Relaxed point defects in TiMoC2 (P63/mmc)

Each is one defect in a periodic cell, named by the atoms that it adds and removes. Nearby atoms may have rearranged, and its site needn't be the most stable one. Unless it was free, the lattice is the bulk crystal's, which may come from another functional.

Cu in place of one Ti atom (C48CuMo24Ti23), relaxed in r2SCAN:
96
Lattice="0 0 10.2582 9.0408 5.2197 0 -9.0408 5.2197 0" pbc="T T T"
Cu 0 0 0
Ti -4.52 2.61 0
Ti -1.478 2.56 0
Ti 1.478 2.56 0
Ti 4.52 2.61 0
Ti -6.084 5.22 0
Ti -3.014 5.22 0
Ti 0 5.22 0
Ti 3.014 5.22 0
Ti 6.084 5.22 0
Ti -1.478 7.879 0
Ti 1.478 7.879 0
C -3.001 1.733 1.262
C 0 1.748 1.293
C 3.001 1.733 1.262
C -7.527 4.346 1.293
C -4.519 4.347 1.269
C 4.519 4.347 1.269
C 7.527 4.346 1.293
C -1.505 4.353 1.269
C 1.505 4.353 1.269
C -3.017 6.96 1.269
C 0 6.974 1.262
C 3.017 6.96 1.269
Mo -1.506 0.87 2.565
Mo 1.506 0.87 2.565
Mo -6.011 3.47 2.576
Mo -3.008 3.479 2.566
Mo 0 3.499 2.576
Mo 3.008 3.479 2.566
Mo 6.011 3.47 2.576
Mo -4.524 6.085 2.566
Mo -1.509 6.095 2.566
Mo 1.509 6.095 2.566
Mo 4.524 6.085 2.566
Mo 0 8.7 2.565
C -3.008 1.737 3.863
C 0 1.744 3.864
C 3.008 1.737 3.863
C -7.53 4.348 3.864
C -4.515 4.347 3.865
C 4.515 4.347 3.865
C 7.53 4.348 3.864
C -1.507 4.355 3.865
C 1.507 4.355 3.865
C -3.018 6.956 3.865
C 0 6.966 3.863
C 3.018 6.956 3.865
Ti 0 0 5.129
Ti -4.52 2.61 5.129
Ti -1.506 2.609 5.129
Ti 1.506 2.609 5.129
Ti 4.52 2.61 5.129
Ti -6.028 5.22 5.129
Ti -3.014 5.22 5.129
Ti 0 5.22 5.129
Ti 3.014 5.22 5.129
Ti 6.028 5.22 5.129
Ti -1.506 7.831 5.129
Ti 1.506 7.831 5.129
C -1.51 0.872 6.394
C 1.51 0.872 6.394
C -6.032 3.483 6.395
C -3.018 3.483 6.393
C 0 3.474 6.395
C 3.018 3.483 6.393
C 6.032 3.483 6.395
C -4.515 6.092 6.393
C -1.507 6.084 6.393
C 1.507 6.084 6.393
C 4.515 6.092 6.393
C 0 8.695 6.394
Mo -3.03 1.749 7.683
Mo 0 1.739 7.693
Mo 3.03 1.749 7.683
Mo -1.509 4.345 7.693
Mo 1.509 4.345 7.693
Mo -7.534 4.35 7.693
Mo -4.524 4.354 7.693
Mo 4.524 4.354 7.693
Mo 7.534 4.35 7.693
Mo 0 6.941 7.683
Mo -3.008 6.96 7.693
Mo 3.008 6.96 7.693
C -1.514 0.874 8.965
C 1.514 0.874 8.965
C -6.039 3.487 8.997
C -3.017 3.48 8.989
C 0 3.466 8.997
C 3.017 3.48 8.989
C 6.039 3.487 8.997
C -4.519 6.093 8.989
C -1.505 6.087 8.989
C 1.505 6.087 8.989
C 4.519 6.093 8.989
C 0 8.692 8.965

Cu in place of one Mo atom (C48CuMo23Ti24), relaxed in r2SCAN:
96
Lattice="0 0 10.2582 9.0408 5.2197 0 -9.0408 5.2197 0" pbc="T T T"
Ti 0.015 0.009 0.038
Ti 1.509 2.597 0.038
Ti -6.037 5.228 0.038
C -0.047 1.77 1.249
C 3.066 1.77 1.249
C 1.509 9.513 1.249
C -3.019 1.747 1.259
C 1.509 4.342 1.274
C -4.525 4.356 1.274
C -1.513 4.355 1.259
C 4.532 4.355 1.259
C 7.544 4.356 1.274
C -3.003 6.967 1.259
C 0.004 6.951 1.259
C 3.015 6.951 1.259
Mo -1.511 0.88 2.565
Cu 1.51 0.871 2.566
Mo -3.017 3.484 2.565
Mo -0.008 3.483 2.566
Mo 3.027 3.483 2.565
Mo 6.035 3.484 2.565
Mo -4.511 6.1 2.565
Mo -1.504 6.091 2.565
Mo 1.509 6.085 2.565
Mo 4.523 6.091 2.565
Mo 0.007 8.691 2.565
Mo 3.012 8.691 2.566
C -3.019 1.747 3.872
C -0.047 1.77 3.882
C 3.066 1.77 3.882
C 1.509 4.342 3.857
C -4.525 4.356 3.857
C -1.513 4.355 3.872
C 4.532 4.355 3.872
C 7.544 4.356 3.857
C -3.003 6.967 3.872
C 0.004 6.951 3.872
C 3.015 6.951 3.872
C 1.509 9.514 3.882
Ti 0.015 0.009 5.093
Ti -4.525 2.613 5.141
Ti 1.509 2.597 5.093
Ti -6.037 5.228 5.093
Ti -3.016 5.227 5.141
Ti 0 5.214 5.141
Ti 3.018 5.214 5.141
Ti 6.035 5.227 5.141
Ti -1.497 7.833 5.141
Ti -1.516 2.618 5.151
Ti 4.535 2.618 5.151
Ti 1.509 7.818 5.151
C -1.5 0.876 6.397
C 1.509 0.871 6.382
C -6.03 3.483 6.397
C -3.024 3.489 6.406
C 0.001 3.475 6.397
C 3.018 3.475 6.397
C 6.043 3.489 6.406
C -4.522 6.095 6.397
C -1.504 6.091 6.395
C 1.509 6.076 6.406
C 4.523 6.091 6.395
C 0.008 8.703 6.397
Mo -3.013 1.742 7.695
Mo 0.005 1.74 7.695
Mo 3.014 1.74 7.695
Mo 1.509 4.334 7.695
Mo -7.531 4.354 7.695
Mo -4.532 4.36 7.695
Mo -1.506 4.353 7.695
Mo 4.524 4.353 7.695
Mo 7.551 4.36 7.695
Mo -3.009 6.961 7.695
Mo 0.002 6.959 7.695
Mo 3.017 6.959 7.695
C -1.5 0.876 8.992
C 1.509 0.871 9.007
C -6.03 3.483 8.992
C -3.024 3.489 8.984
C 0.001 3.475 8.992
C 3.018 3.475 8.992
C 6.043 3.489 8.984
C -4.522 6.095 8.992
C -1.504 6.091 8.994
C 1.509 6.076 8.984
C 4.523 6.091 8.994
C 0.008 8.703 8.992
Ti -4.525 2.613 10.248
Ti -1.516 2.618 10.238
Ti 4.535 2.618 10.238
Ti -3.016 5.226 10.248
Ti 0 5.214 10.248
Ti 3.018 5.214 10.248
Ti 6.035 5.227 10.248
Ti -1.497 7.833 10.248
Ti 1.509 7.818 10.238

Cu in place of one C atom (C47CuMo24Ti24), relaxed in r2SCAN:
96
Lattice="0 0 10.2582 9.0408 5.2197 0 -9.0408 5.2197 0" pbc="T T T"
Ti -6.047 5.231 0.02
Ti -3.028 5.239 0.006
Ti 0 5.197 0.02
Ti 3.028 5.239 0.006
Ti 6.047 5.231 0.02
Ti -4.497 7.832 0.006
Ti -1.516 7.808 0.006
Ti 1.516 7.808 0.006
Ti 4.497 7.832 0.006
Cu 0 1.74 1.273
C -4.517 4.348 1.276
C 4.517 4.348 1.276
C -1.509 4.364 1.263
C 1.509 4.364 1.263
C -6.014 6.954 1.263
C -3.014 6.96 1.266
C 0 6.964 1.276
C 3.014 6.96 1.266
C 6.014 6.954 1.263
C -1.518 9.561 1.263
C 1.518 9.561 1.263
Mo -3.002 3.473 2.563
Mo 3.002 3.473 2.563
Mo 0 3.639 2.635
Mo -7.396 6.01 2.635
Mo 7.396 6.01 2.635
Mo -4.497 6.095 2.572
Mo -1.523 6.107 2.572
Mo 1.523 6.107 2.572
Mo 4.497 6.095 2.572
Mo -3.021 8.676 2.572
Mo 0 8.713 2.563
Mo 3.021 8.676 2.572
C 0 1.74 3.751
C -4.509 4.343 3.862
C 4.509 4.343 3.862
C -1.525 4.38 3.894
C 1.525 4.38 3.894
C -5.992 6.96 3.894
C -3.014 6.96 3.88
C 0 6.972 3.862
C 3.014 6.96 3.88
C 5.992 6.96 3.894
C -1.524 9.539 3.894
C 1.524 9.539 3.894
Ti 0 0.007 5.103
Ti -1.501 2.606 5.103
Ti 1.501 2.606 5.103
Ti -6.019 5.215 5.138
Ti -3.007 5.218 5.137
Ti 0 5.229 5.138
Ti 3.007 5.218 5.137
Ti 6.019 5.215 5.138
Ti -4.525 7.825 5.137
Ti -1.509 7.836 5.137
Ti 1.509 7.836 5.137
Ti 4.525 7.825 5.137
C -1.504 0.872 6.388
C 1.504 0.872 6.388
C -6.025 3.478 6.402
C -3.008 3.476 6.392
C 0 3.477 6.388
C 3.008 3.476 6.392
C 6.025 3.478 6.402
C -4.518 6.089 6.402
C -1.507 6.092 6.402
C 1.507 6.092 6.402
C 4.518 6.089 6.402
C 0 8.706 6.392
Mo 0 1.74 7.698
Mo -4.53 4.355 7.697
Mo -1.509 4.352 7.688
Mo 1.509 4.352 7.688
Mo 4.53 4.355 7.697
Mo 0 6.948 7.697
Mo -6.024 6.96 7.688
Mo -3.014 6.96 7.697
Mo 3.014 6.96 7.697
Mo 6.024 6.96 7.688
Mo -1.508 9.567 7.688
Mo 1.508 9.567 7.688
C -6.027 3.481 8.993
C -3.042 3.496 8.973
C 0 3.486 8.982
C 3.042 3.496 8.973
C 6.027 3.481 8.993
C -7.528 6.086 8.982
C -4.521 6.089 8.993
C -1.506 6.089 8.993
C 1.506 6.089 8.993
C 4.521 6.089 8.993
C 7.528 6.086 8.982
C 0 8.667 8.973
Ti -1.625 2.678 10.131
Ti 1.625 2.678 10.131
Ti 0 10.303 10.131
